Relaxed crystal structures

Y5Al2O2 (Imma), relaxed in PBEsol:
{"group": "Imma", "cell": {"a": 6.617, "b": 18.177, "c": 6.632}, "sites": [["Y", "4c", 0.25, 0.25, 0.25], ["Y", "8g", 0.25, 0.0103, 0.25], ["Y", "8h", 0, 0.1359, 0.9346], ["Al", "8h", 0, 0.1231, 0.4785], ["O", "4a", 0, 0, 0], ["O", "4e", 0, 0.25, 0.0265]]}
